Relaxed structures from a DFT study of the intrinsic stacking fault on (111) in a random fcc Ir0.75Rh0.25 alloy

They can include metastable forms and reference structures, such as a clean host or a free molecule. Learned potentials proposed many of the starting structures, and made any amorphous part.

The alloy (54 Ir and 18 Rh atoms), relaxed in r2SCAN:
72
Lattice="8.1332 -4.6957 0 0 9.3914 0 -1.3555 0.7826 13.2778" pbc="T T T"
Ir 4.056 -0.784 1.147
Ir 6.774 -0.783 1.139
Ir 0.005 1.562 1.138
Ir 2.707 1.566 1.133
Rh 5.416 1.566 1.138
Ir 1.361 3.924 1.139
Ir 4.065 3.915 1.124
Rh 6.777 3.908 1.144
Ir 0 6.273 1.139
Ir 2.709 6.268 1.14
Rh 5.423 6.256 1.133
Ir 1.352 8.608 1.151
Ir 6.779 -2.351 3.347
Ir 2.717 0.001 3.339
Ir 5.424 -0.005 3.349
Ir 1.352 2.347 3.348
Ir -0.006 4.699 3.341
Ir 2.722 4.696 3.34
Rh 5.425 4.692 3.347
Rh 1.357 7.042 3.346
Ir -0.005 9.391 3.343
Ir 4.075 -2.349 3.353
Rh 4.068 2.355 3.351
Ir 6.784 2.35 3.359
Ir 5.422 -1.57 5.549
Ir 1.359 0.78 5.543
Ir 6.777 0.791 5.546
Ir 0.005 3.13 5.548
Ir -0.002 7.824 5.545
Rh 6.791 -3.906 5.558
Ir 2.713 -1.567 5.555
Ir 4.066 0.774 5.562
Ir 2.713 3.133 5.55
Rh 5.423 3.124 5.558
Ir 1.352 5.476 5.559
Rh 4.061 5.477 5.553
Ir 1.362 3.916 7.75
Rh 1.35 -0.774 7.767
Ir 4.064 -0.787 7.767
Rh 6.78 -0.79 7.77
Ir -0.002 1.573 7.775
Ir 2.715 1.572 7.768
Ir 5.425 1.564 7.775
Ir 4.063 3.912 7.78
Rh 6.773 3.914 7.77
Ir -0.001 6.265 7.772
Ir 2.705 6.261 7.773
Ir 5.416 6.257 7.774
Ir 6.779 -2.358 9.978
Ir 4.073 -2.346 9.977
Ir 2.706 -0.004 9.979
Ir 5.418 -0.001 9.976
Rh 1.346 2.344 9.963
Ir 4.066 2.343 9.985
Ir 6.779 2.351 9.97
Rh -0.003 4.702 9.98
Rh 2.712 4.697 9.969
Ir 5.428 4.69 9.983
Ir 1.352 7.052 9.973
Ir -0.003 9.39 9.962
Rh 6.78 -3.907 12.177
Ir 5.426 -1.571 12.18
Rh 1.358 0.786 12.186
Ir 4.063 0.778 12.179
Ir 6.777 0.786 12.192
Ir 0.006 3.137 12.184
Ir 2.711 3.137 12.186
Ir 5.417 3.129 12.178
Ir 1.36 5.474 12.179
Ir 4.066 5.47 12.18
Rh -0.004 7.822 12.186
Ir 2.715 7.819 12.179

The alloy (54 Ir and 18 Rh atoms), relaxed in r2SCAN:
72
Lattice="8.1332 -4.6957 0 0 9.3914 0 0 -1.5652 13.2772" pbc="T T T"
Rh 6.777 -3.916 1.119
Ir 2.71 -1.562 1.124
Ir 5.418 -1.563 1.109
Ir 1.359 0.779 1.115
Ir 4.066 0.785 1.118
Rh 6.783 0.787 1.103
Ir 0 3.133 1.118
Ir 2.71 3.127 1.111
Ir 5.42 3.13 1.124
Ir 1.354 5.484 1.119
Ir 4.062 5.479 1.106
Rh 0.005 7.831 1.107
Ir 4.07 -2.352 3.342
Ir 6.778 -2.34 3.348
Ir 2.704 -0.008 3.346
Ir 1.351 2.344 3.345
Rh 6.778 2.355 3.343
Ir 0.003 4.704 3.35
Ir 1.345 7.04 3.341
Ir 8.131 -4.705 3.354
Rh 5.425 0.004 3.357
Ir 4.079 2.344 3.35
Rh 2.712 4.691 3.358
Ir 5.431 4.686 3.352
Ir 6.776 -3.915 5.543
Ir 2.716 -1.568 5.547
Ir -0.001 3.142 5.55
Ir 1.352 5.478 5.55
Ir 5.423 -1.572 5.569
Ir 1.36 0.784 5.555
Ir 4.067 0.786 5.556
Rh 6.78 0.778 5.563
Ir 2.708 3.128 5.566
Rh 5.414 3.131 5.564
Ir 4.068 5.476 5.559
Rh 0.011 7.834 5.561
Ir 2.717 1.568 7.748
Ir 5.422 -3.134 7.755
Ir 1.356 -0.774 7.763
Ir 4.073 -0.773 7.759
Ir 6.783 -0.785 7.769
Rh 0.003 1.555 7.761
Ir 5.421 1.567 7.768
Rh 8.132 1.569 7.761
Ir 1.356 3.918 7.757
Ir 4.058 3.916 7.767
Ir 6.775 3.909 7.768
Rh 2.707 6.274 7.763
Ir 4.065 -2.353 9.986
Ir 6.774 -2.346 9.978
Ir 0 -0.013 9.984
Rh 2.701 -0.008 9.971
Ir 5.424 -0.002 9.98
Rh 4.071 2.348 9.982
Ir 6.783 2.342 9.984
Rh 1.354 2.352 9.986
Ir 0.002 4.699 9.975
Ir 2.709 4.7 9.978
Ir 5.429 4.697 9.974
Ir 1.351 7.039 9.973
Ir 6.78 -3.899 12.182
Rh 2.705 -1.573 12.186
Ir 5.416 -1.564 12.181
Ir 1.349 0.784 12.191
Ir 4.066 0.782 12.191
Ir 6.767 0.79 12.183
Ir 0 3.138 12.183
Ir 2.71 3.127 12.189
Ir 5.425 3.126 12.186
Rh 1.356 5.466 12.178
Ir 4.074 5.468 12.185
Rh 0.004 7.832 12.168

The alloy (54 Ir and 18 Rh atoms), relaxed in r2SCAN:
72
Lattice="8.1332 -4.6957 0 0 9.3914 0 1.3555 0.7826 13.2772" pbc="T T T"
Ir 5.411 -1.559 1.123
Ir 8.134 -1.57 1.113
Ir 1.358 0.782 1.131
Ir 4.066 0.783 1.111
Rh 6.786 0.786 1.111
Ir 2.72 3.13 1.123
Ir 5.422 3.135 1.103
Rh 8.139 3.123 1.121
Ir 1.358 5.471 1.117
Ir 4.068 5.476 1.112
Rh 6.776 5.482 1.114
Ir 2.71 7.83 1.117
Ir 8.132 -3.144 3.318
Ir 4.062 -0.782 3.327
Ir 6.778 -0.791 3.331
Ir 2.707 1.564 3.326
Rh 5.431 1.567 3.319
Ir 8.134 1.568 3.329
Ir 1.351 3.91 3.324
Ir 4.075 3.917 3.324
Rh 6.782 3.908 3.317
Rh 2.703 6.267 3.321
Ir 5.425 6.258 3.323
Ir 1.342 8.609 3.33
Ir 5.414 -1.562 5.55
Ir 2.715 3.136 5.547
Ir 8.138 -1.564 5.555
Rh 1.363 0.785 5.566
Ir 4.062 0.78 5.56
Ir 6.776 0.784 5.562
Ir 5.424 3.131 5.559
Rh 8.134 3.123 5.556
Ir 1.356 5.479 5.564
Ir 4.067 5.479 5.563
Rh 6.779 5.48 5.564
Ir 2.711 7.828 5.558
Ir 8.128 -3.137 7.774
Rh 4.061 -0.772 7.773
Ir 6.777 -0.788 7.758
Ir 2.711 1.572 7.771
Ir 5.429 1.574 7.755
Ir 8.139 1.559 7.775
Rh 1.358 3.9 7.768
Ir 4.073 3.917 7.755
Ir 6.776 3.914 7.77
Ir 2.711 6.264 7.753
Ir 5.414 6.264 7.772
Rh 1.351 8.611 7.773
Ir 6.783 -2.346 9.966
Ir 2.707 -0.001 9.968
Ir 5.421 -0.005 9.971
Ir 8.128 -0.001 9.977
Ir 1.356 2.336 9.971
Rh 4.059 2.34 9.969
Ir 6.779 2.345 9.97
Rh 2.705 4.702 9.975
Rh 5.425 4.697 9.97
Ir 8.134 4.691 9.976
Ir 1.358 7.046 9.964
Ir 4.06 7.051 9.973
Ir 5.429 -1.573 12.19
Ir 8.137 -1.551 12.188
Rh 1.363 0.79 12.178
Rh 4.062 0.778 12.194
Ir 6.774 0.786 12.181
Ir 2.709 3.133 12.194
Ir 5.424 3.133 12.195
Ir 8.127 3.137 12.183
Ir 1.356 5.487 12.192
Ir 4.068 5.475 12.187
Ir 6.783 5.478 12.191
Rh 2.711 7.814 12.188

The alloy (54 Ir and 18 Rh atoms), relaxed in r2SCAN:
72
Lattice="8.1332 -4.6957 0 0 9.3914 0 -1.3555 0.7826 13.278" pbc="T T T"
Rh 6.773 -3.909 1.115
Ir 2.706 -1.561 1.123
Ir 5.412 -1.56 1.129
Ir 1.354 0.782 1.127
Ir 4.062 0.784 1.114
Rh 6.782 0.787 1.115
Ir -0.001 3.126 1.118
Ir 2.715 3.129 1.129
Ir 5.419 3.134 1.112
Ir 1.357 5.474 1.124
Ir 4.065 5.477 1.114
Rh 0.003 7.823 1.123
Ir 5.424 -3.133 3.328
Ir 4.069 -0.778 3.32
Ir 6.779 -0.785 3.34
Ir -0.006 1.558 3.32
Ir 2.706 1.564 3.337
Rh 5.425 1.571 3.318
Ir 1.352 3.912 3.324
Ir 4.073 3.912 3.325
Rh 6.778 3.909 3.31
Ir 0.01 6.264 3.329
Rh 2.714 6.265 3.324
Ir 1.35 8.608 3.331
Ir 6.779 -2.355 5.535
Ir 4.067 -2.345 5.545
Rh 0.002 0.002 5.527
Ir 2.713 -0.005 5.519
Ir 5.421 0.001 5.538
Ir 1.35 2.343 5.546
Ir 4.077 2.349 5.538
Rh 6.782 2.342 5.537
Ir 0 4.702 5.526
Ir 2.714 4.699 5.541
Rh 5.42 4.69 5.521
Ir 1.35 7.043 5.534
Rh 1.351 -0.779 7.776
Ir 4.064 -0.78 7.766
Rh 6.783 -0.783 7.774
Ir -0.004 1.571 7.771
Ir 2.704 1.571 7.763
Ir 5.428 1.573 7.772
Ir 1.355 3.912 7.762
Ir 4.065 3.91 7.77
Rh 6.775 3.914 7.776
Ir 0.003 6.263 7.765
Ir 2.707 6.257 7.763
Ir 5.424 6.258 7.768
Ir 6.782 -2.358 9.978
Ir 4.075 -2.343 9.968
Ir -0.001 0.001 9.972
Ir 2.712 -0.006 9.976
Ir 5.419 0.002 9.984
Rh 1.346 2.34 9.977
Ir 4.069 2.346 9.973
Ir 6.781 2.348 9.966
Rh -0.002 4.703 9.986
Rh 2.714 4.697 9.976
Ir 5.425 4.693 9.977
Ir 1.352 7.048 9.978
Rh 6.781 -3.909 12.17
Ir 5.427 -1.557 12.179
Rh 1.356 0.775 12.186
Ir 4.061 0.783 12.173
Ir 6.778 0.79 12.186
Ir -0.001 3.134 12.187
Ir 2.715 3.133 12.187
Ir 5.415 3.135 12.174
Ir 1.356 5.475 12.179
Ir 4.071 5.476 12.181
Rh -0.003 7.815 12.181
Ir 2.716 7.818 12.18

The alloy (54 Ir and 18 Rh atoms), relaxed in r2SCAN:
72
Lattice="8.1332 -4.6957 0 0 9.3914 0 0 -1.5652 13.2778" pbc="T T T"
Rh 6.774 -3.908 1.109
Ir 2.707 -1.56 1.114
Ir 5.414 -1.559 1.115
Ir 1.355 0.781 1.113
Ir 4.066 0.787 1.113
Rh 6.784 0.79 1.107
Ir -0.001 3.125 1.112
Ir 2.716 3.128 1.121
Ir 5.421 3.137 1.101
Ir 1.356 5.476 1.112
Ir 4.068 5.48 1.109
Rh 0.001 7.824 1.12
Ir 5.426 -3.134 3.335
Ir 8.131 -3.138 3.328
Ir 1.352 -0.786 3.331
Ir 4.068 -0.782 3.326
Ir 6.779 -0.786 3.333
Ir 2.705 1.56 3.337
Rh 5.425 1.567 3.329
Ir 1.351 3.911 3.328
Ir 4.074 3.91 3.33
Rh 6.78 3.907 3.32
Ir 0.011 6.263 3.339
Rh 2.713 6.263 3.33
Ir 4.071 -2.353 5.536
Ir 6.775 -2.352 5.53
Rh 0.011 0.007 5.537
Ir 2.71 -0.004 5.536
Ir 5.42 -0.013 5.546
Ir 8.13 0.014 5.528
Ir 1.357 2.349 5.537
Ir 4.068 2.347 5.54
Rh 6.776 2.341 5.533
Ir 2.704 4.697 5.547
Rh 5.422 4.692 5.535
Ir 1.353 7.04 5.526
Ir 6.785 -3.916 7.747
Rh 2.707 -1.563 7.738
Ir 5.416 -1.565 7.743
Ir 1.356 0.786 7.747
Ir 4.066 0.788 7.74
Ir 6.772 0.79 7.746
Rh 0 3.13 7.734
Ir 2.718 3.129 7.734
Ir 5.428 3.135 7.743
Ir 1.351 5.477 7.749
Rh 0.001 7.832 7.745
Ir 4.072 5.47 7.753
Ir 4.061 -2.353 9.984
Ir 6.775 -2.351 9.981
Ir 0.012 -0.007 9.966
Rh 2.703 -0.01 9.987
Ir 5.42 -0.006 9.97
Rh 4.072 2.348 9.98
Ir 6.789 2.346 9.981
Rh 1.352 2.351 9.986
Ir 0.001 4.709 9.975
Ir 2.702 4.705 9.972
Ir 5.43 4.692 9.974
Ir 1.352 7.041 9.978
Ir 6.781 -3.902 12.18
Rh 2.712 -1.569 12.192
Ir 5.416 -1.561 12.179
Ir 8.132 -1.558 12.185
Ir 1.354 0.79 12.195
Ir 4.067 0.786 12.193
Ir 6.766 0.789 12.176
Ir 2.71 3.128 12.189
Ir 5.422 3.131 12.19
Rh 1.352 5.468 12.187
Ir 4.068 5.469 12.183
Rh 0.002 7.837 12.171

The alloy (54 Ir and 18 Rh atoms), relaxed in r2SCAN:
72
Lattice="8.1332 -4.6957 0 0 9.3914 0 1.3555 0.7826 13.2784" pbc="T T T"
Ir 5.412 -1.562 1.119
Ir 8.13 -1.575 1.109
Ir 1.355 0.778 1.118
Ir 4.068 0.785 1.119
Rh 6.785 0.788 1.114
Ir 2.716 3.124 1.116
Ir 5.422 3.135 1.105
Rh 8.135 3.127 1.131
Ir 1.356 5.477 1.119
Ir 4.065 5.481 1.111
Rh 6.77 5.479 1.122
Ir 2.706 7.829 1.12
Ir 8.131 -3.138 3.323
Ir 4.069 -0.783 3.318
Ir 6.777 -0.785 3.324
Ir 2.703 1.56 3.328
Rh 5.424 1.57 3.321
Ir 8.141 1.567 3.331
Ir 1.349 3.913 3.316
Ir 4.072 3.912 3.316
Rh 6.778 3.91 3.316
Rh 2.709 6.261 3.322
Ir 5.425 6.261 3.327
Ir 1.348 8.606 3.324
Ir 6.777 -2.35 5.537
Ir 2.713 -0.001 5.534
Ir 5.42 -0.009 5.55
Ir 8.134 0.013 5.534
Ir 1.359 2.35 5.537
Ir 4.068 2.349 5.536
Rh 6.777 2.343 5.545
Ir 2.706 4.697 5.546
Rh 5.42 4.693 5.541
Ir 1.353 7.042 5.535
Ir 4.071 7.042 5.541
Rh 8.145 4.705 5.55
Ir 5.422 -1.569 7.743
Rh 8.136 -1.571 7.739
Ir 4.075 0.793 7.748
Ir 2.718 3.131 7.722
Rh 8.132 3.132 7.745
Ir 1.358 5.479 7.745
Ir 4.062 5.475 7.746
Rh 2.708 7.833 7.745
Ir 1.354 0.792 7.755
Ir 6.784 0.781 7.751
Ir 5.419 3.13 7.751
Ir 6.771 5.476 7.753
Rh 2.705 1.555 9.937
Ir 5.426 1.565 9.949
Ir 2.707 6.268 9.945
Ir 5.419 6.267 9.948
Ir 8.127 -3.136 9.954
Ir 4.058 -0.783 9.955
Ir 6.773 -0.781 9.956
Ir 8.144 1.57 9.954
Rh 1.351 3.909 9.959
Rh 4.068 3.908 9.955
Ir 6.785 3.913 9.963
Ir 1.359 8.608 9.955
Ir 5.425 -1.565 12.188
Ir 8.137 -1.567 12.185
Rh 1.351 0.79 12.182
Rh 4.071 0.786 12.196
Ir 6.789 0.783 12.178
Ir 2.708 3.13 12.201
Ir 5.423 3.131 12.194
Ir 8.137 3.133 12.183
Ir 1.36 5.483 12.189
Ir 4.062 5.473 12.18
Ir 6.777 5.476 12.187
Rh 2.704 7.829 12.185

The alloy (54 Ir and 18 Rh atoms), relaxed in r2SCAN:
72
Lattice="8.1331 -4.6956 0 0 9.3912 0 -1.3555 0.7826 13.2773" pbc="T T T"
Rh 5.429 -3.129 1.146
Ir 1.349 -0.777 1.144
Ir 4.073 -0.787 1.137
Ir 6.783 -0.778 1.145
Ir 0.007 1.564 1.133
Ir 2.701 1.563 1.145
Ir 5.418 1.562 1.132
Ir 1.347 3.906 1.133
Rh 4.064 3.905 1.142
Ir 6.778 3.924 1.138
Ir -0.005 6.267 1.139
Rh 2.71 6.265 1.142
Rh 6.779 -2.347 3.348
Rh -0.001 0.001 3.349
Ir 2.713 -0.005 3.334
Ir 5.423 -0.008 3.341
Ir 4.07 2.348 3.343
Ir 6.77 2.342 3.339
Ir 0.009 4.696 3.344
Ir 2.717 4.7 3.345
Rh 1.365 2.354 3.355
Ir 5.413 4.693 3.353
Ir 1.357 7.044 3.35
Ir 4.061 7.041 3.361
Ir 2.707 -1.562 5.548
Ir 5.423 -1.569 5.549
Rh 4.071 0.781 5.541
Ir 6.773 0.776 5.548
Rh 2.715 3.132 5.548
Ir -0.002 7.823 5.547
Ir 6.781 -3.91 5.555
Ir 1.356 0.778 5.561
Ir 0.002 3.124 5.552
Ir 5.427 3.13 5.553
Rh 1.351 5.473 5.558
Ir 4.073 5.483 5.554
Ir 5.423 -3.126 7.773
Rh 4.064 -0.778 7.77
Rh 6.781 -0.774 7.763
Ir 0.003 1.568 7.772
Rh 2.708 1.563 7.773
Ir 5.421 1.575 7.762
Ir 1.354 3.908 7.777
Ir 4.067 3.913 7.765
Ir 6.774 3.916 7.77
Ir -0.005 6.26 7.771
Ir 2.711 6.259 7.772
Ir 1.352 8.605 7.764
Ir 6.782 -2.349 9.974
Ir 2.714 -0.005 9.982
Rh 5.42 0.009 9.974
Rh 4.055 2.339 9.966
Rh 6.78 2.347 9.96
Ir 1.35 2.351 9.972
Ir -0.001 4.697 9.982
Ir 2.713 4.688 9.98
Ir 5.419 4.705 9.975
Ir 4.067 7.042 9.973
Ir 1.362 7.051 9.98
Ir -0.006 9.393 9.976
Ir 2.716 -1.566 12.175
Rh 5.425 -1.562 12.187
Rh 1.361 0.777 12.181
Ir 4.075 0.78 12.188
Ir 6.776 0.789 12.186
Ir 0.005 3.134 12.184
Ir 2.715 3.127 12.182
Rh 5.415 3.127 12.18
Ir 1.355 5.482 12.177
Ir 4.063 5.478 12.176
Ir 6.774 5.479 12.19
Ir -0.002 7.826 12.183

The alloy (54 Ir and 18 Rh atoms), relaxed in r2SCAN:
72
Lattice="8.1331 -4.6956 0 0 9.3912 0 0 -1.5652 13.2783" pbc="T T T"
Rh 6.779 -3.912 1.105
Ir 2.706 -1.559 1.115
Ir 5.417 -1.555 1.115
Ir 8.131 -1.569 1.121
Ir 1.356 0.776 1.109
Ir 4.069 0.783 1.112
Ir 6.783 0.785 1.126
Ir 2.711 3.121 1.121
Rh 5.43 3.132 1.118
Ir 1.352 5.479 1.109
Rh 4.064 5.485 1.109
Ir 0.008 7.828 1.107
Rh 8.126 -4.697 3.345
Ir 4.073 -2.344 3.346
Ir 6.767 -2.346 3.338
Ir 5.424 0.003 3.339
Ir 1.357 2.343 3.344
Ir 4.067 2.352 3.343
Ir 6.773 2.351 3.348
Ir 2.718 4.689 3.346
Rh 1.363 7.039 3.349
Rh 2.717 0.005 3.355
Ir 8.131 -0.009 3.362
Ir 5.417 4.698 3.368
Ir 5.428 3.139 5.55
Ir 4.059 5.485 5.545
Ir 6.777 -3.914 5.551
Ir 2.71 -1.566 5.565
Rh 5.422 -1.562 5.552
Ir 8.127 -1.573 5.552
Ir 1.355 0.776 5.559
Rh 4.067 0.786 5.558
Ir 6.782 0.787 5.556
Rh 2.703 3.125 5.564
Ir 1.353 5.477 5.555
Ir 0.006 7.831 5.564
Rh 5.417 -3.126 7.765
Ir 1.36 -0.776 7.763
Rh 4.067 -0.785 7.768
Ir 6.777 -0.776 7.753
Rh 0.005 1.576 7.755
Ir 2.713 1.561 7.769
Ir 5.424 1.566 7.753
Ir 8.13 1.569 7.762
Ir 1.348 3.914 7.763
Ir 4.07 3.914 7.762
Ir 6.78 3.917 7.763
Ir 2.707 6.257 7.757
Ir 4.069 -2.354 9.988
Rh 6.775 -2.342 9.986
Ir 0.001 -0.005 9.98
Ir 2.705 0.001 9.977
Rh 5.414 -0.007 9.977
Ir 1.357 2.345 9.985
Ir 4.069 2.341 9.982
Ir 6.774 2.352 9.976
Rh 0.005 4.691 9.969
Ir 2.719 4.699 9.979
Ir 5.421 4.692 9.973
Ir 1.354 7.043 9.981
Rh 6.77 -3.916 12.182
Rh 2.716 -1.564 12.185
Ir 5.426 -1.559 12.19
Ir 8.13 -1.569 12.19
Ir 1.346 0.779 12.187
Ir 4.064 0.788 12.187
Rh 6.781 0.781 12.183
Ir 2.71 3.124 12.184
Ir 5.423 3.126 12.166
Ir 8.128 3.119 12.184
Ir 1.363 5.473 12.194
Ir 4.077 5.481 12.182

The alloy (54 Ir and 18 Rh atoms), relaxed in r2SCAN:
72
Lattice="8.1331 -4.6956 0 0 9.3912 0 1.3555 0.7826 13.2775" pbc="T T T"
Ir 5.425 -1.562 1.123
Ir 8.142 -1.564 1.119
Ir 1.357 0.785 1.101
Ir 4.068 0.778 1.114
Ir 6.779 0.776 1.127
Ir 2.705 3.127 1.116
Rh 5.42 3.127 1.12
Ir 8.138 3.139 1.116
Ir 1.35 5.488 1.116
Rh 4.065 5.481 1.116
Rh 6.784 5.471 1.113
Ir 2.713 7.834 1.119
Rh 8.129 -3.135 3.321
Ir 4.076 -0.793 3.331
Ir 6.776 -0.785 3.322
Rh 2.719 1.572 3.327
Ir 5.417 1.568 3.323
Ir 8.123 1.568 3.323
Ir 1.358 3.921 3.331
Ir 4.072 3.912 3.317
Ir 6.761 3.913 3.326
Ir 5.42 6.246 3.33
Ir 2.713 6.26 3.321
Rh 1.347 8.606 3.315
Rh 5.418 3.127 5.548
Ir 5.432 -1.563 5.556
Ir 8.141 -1.567 5.552
Ir 1.357 0.787 5.575
Ir 4.07 0.778 5.561
Rh 6.783 0.777 5.56
Ir 2.706 3.128 5.554
Ir 8.131 3.134 5.56
Ir 1.349 5.48 5.553
Rh 4.061 5.479 5.567
Ir 6.785 5.477 5.555
Ir 2.712 7.834 5.551
Ir 8.135 -3.129 7.764
Ir 4.065 -0.789 7.76
Rh 6.775 -0.781 7.774
Ir 2.718 1.571 7.757
Rh 5.422 1.559 7.78
Ir 8.132 1.572 7.759
Rh 1.36 3.926 7.76
Ir 4.068 3.91 7.778
Ir 6.777 3.91 7.761
Ir 2.704 6.262 7.772
Ir 5.424 6.257 7.763
Ir 1.351 8.608 7.762
Ir 6.777 -2.351 9.965
Ir 2.708 0 9.971
Ir 5.42 -0.007 9.98
Rh 8.125 0.007 9.977
Ir 1.354 2.344 9.969
Rh 6.77 2.344 9.969
Ir 4.059 2.351 9.966
Ir 2.712 4.693 9.977
Ir 5.425 4.69 9.972
Ir 8.13 4.703 9.969
Rh 1.357 7.04 9.964
Ir 4.073 7.045 9.97
Ir 5.433 -1.56 12.189
Rh 8.13 -1.568 12.191
Ir 1.353 0.775 12.185
Rh 4.074 0.787 12.186
Ir 6.783 0.789 12.197
Ir 2.704 3.13 12.189
Ir 5.419 3.135 12.193
Rh 8.136 3.13 12.192
Ir 1.353 5.479 12.194
Ir 4.064 5.477 12.188
Ir 6.779 5.476 12.174
Ir 2.718 7.827 12.192

The alloy (54 Ir and 18 Rh atoms), relaxed in r2SCAN:
72
Lattice="8.1331 -4.6956 0 0 9.3912 0 -1.3555 0.7826 13.2774" pbc="T T T"
Ir 2.711 -1.558 1.127
Ir 5.421 -1.558 1.124
Ir 1.355 0.785 1.109
Ir 4.068 0.782 1.115
Ir 6.778 0.778 1.128
Ir 0.006 3.137 1.125
Ir 2.706 3.127 1.12
Rh 5.419 3.127 1.126
Ir 1.347 5.486 1.119
Rh 4.064 5.483 1.118
Rh 6.78 5.473 1.123
Ir 0.002 7.834 1.121
Ir 4.065 -0.785 3.33
Ir 6.778 -0.787 3.329
Rh -0.002 1.568 3.321
Rh 2.718 1.571 3.327
Ir 5.424 1.566 3.316
Ir 1.363 3.912 3.324
Ir 4.074 3.916 3.316
Ir 6.767 3.911 3.334
Ir -0.005 6.256 3.334
Ir 2.711 6.263 3.324
Ir 5.412 6.261 3.335
Rh 1.348 8.608 3.317
Ir 6.776 -2.35 5.53
Ir 4.069 -2.342 5.535
Ir 0.008 0.004 5.536
Ir 2.702 0.004 5.522
Rh 5.416 0.007 5.529
Ir 1.351 2.339 5.535
Rh 4.064 2.34 5.537
Ir 6.783 2.346 5.536
Ir 0.002 4.69 5.533
Rh 2.713 4.686 5.526
Ir 5.427 4.697 5.537
Ir 1.362 7.048 5.54
Ir 5.417 -3.128 7.764
Rh 4.062 -0.768 7.771
Rh 6.777 -0.775 7.774
Ir -0.004 1.569 7.762
Rh 2.72 1.57 7.762
Ir 5.422 1.568 7.769
Ir 1.362 3.906 7.768
Ir 4.072 3.906 7.776
Ir 6.772 3.906 7.769
Ir -0.009 6.255 7.761
Ir 2.713 6.263 7.769
Ir 1.351 8.607 7.766
Ir 6.776 -2.352 9.974
Ir 4.068 -2.348 9.973
Ir 0.001 0.001 9.971
Ir 2.71 -0.004 9.986
Rh 5.417 0.006 9.983
Rh 4.064 2.344 9.976
Rh 6.782 2.341 9.973
Ir 1.349 2.35 9.972
Ir 0.003 4.692 9.98
Ir 2.715 4.691 9.969
Ir 5.422 4.704 9.974
Ir 1.364 7.045 9.975
Ir 2.722 -1.565 12.182
Rh 5.421 -1.568 12.183
Rh 1.36 0.782 12.177
Ir 4.068 0.788 12.187
Ir 6.774 0.782 12.186
Ir -0.01 3.129 12.181
Ir 2.707 3.133 12.181
Rh 5.425 3.132 12.188
Ir 1.355 5.474 12.177
Ir 4.069 5.472 12.168
Ir 6.778 5.47 12.177
Ir 0.009 7.825 12.182

The alloy (54 Ir and 18 Rh atoms), relaxed in r2SCAN:
72
Lattice="8.1331 -4.6956 0 0 9.3912 0 0 -1.5652 13.2781" pbc="T T T"
Rh 6.78 -3.919 1.108
Ir 2.713 -1.558 1.116
Ir 5.42 -1.557 1.113
Ir 1.355 0.788 1.102
Ir 4.068 0.785 1.111
Ir 6.778 0.78 1.115
Ir 0.008 3.139 1.12
Ir 2.706 3.128 1.107
Rh 5.417 3.126 1.121
Ir 1.351 5.488 1.109
Rh 4.068 5.482 1.113
Ir 0.006 7.834 1.119
Ir 5.415 -3.131 3.338
Rh 1.349 -0.786 3.331
Ir 4.068 -0.787 3.327
Ir 6.779 -0.789 3.325
Rh 0.002 1.565 3.329
Rh 2.72 1.57 3.333
Ir 5.424 1.562 3.327
Ir 8.127 1.556 3.338
Ir 1.362 3.909 3.326
Ir 4.074 3.915 3.326
Ir 6.769 3.91 3.334
Ir 2.711 6.263 3.33
Ir 6.78 -2.354 5.527
Ir 4.063 -2.344 5.535
Ir 0.002 0.004 5.543
Ir 2.707 -0.006 5.535
Rh 5.426 -0.002 5.527
Ir 8.129 -0.008 5.541
Ir 1.359 2.339 5.54
Ir 6.776 2.348 5.535
Rh 4.066 2.351 5.529
Rh 2.708 4.69 5.526
Ir 5.428 4.702 5.539
Ir 1.356 7.041 5.538
Ir 6.778 -3.915 7.743
Ir 2.719 -1.562 7.743
Rh 5.427 -1.561 7.739
Rh 4.066 0.786 7.738
Ir 6.772 0.782 7.741
Rh 0.001 3.136 7.732
Ir 2.706 3.134 7.748
Ir 5.414 3.123 7.736
Ir 8.131 3.127 7.75
Ir 1.357 5.479 7.739
Ir 4.069 5.478 7.747
Ir 1.357 0.789 7.751
Rh 6.777 -2.354 9.992
Ir 4.068 -2.346 9.979
Ir 0.002 0.001 9.977
Ir 2.716 -0.005 9.976
Rh 5.422 -0.003 9.981
Rh 8.129 0.001 9.978
Ir 1.358 2.343 9.984
Ir 4.069 2.346 9.98
Ir 6.772 2.346 9.969
Ir 2.707 4.696 9.971
Ir 5.424 4.698 9.966
Ir 1.353 7.044 9.981
Rh 6.777 -3.916 12.195
Rh 2.714 -1.563 12.184
Ir 5.424 -1.557 12.188
Ir 8.129 -1.563 12.186
Ir 1.344 0.783 12.186
Ir 4.062 0.787 12.185
Rh 6.778 0.787 12.199
Ir 2.708 3.131 12.183
Ir 5.423 3.125 12.169
Ir 8.13 3.121 12.182
Ir 1.36 5.48 12.193
Ir 4.075 5.481 12.182
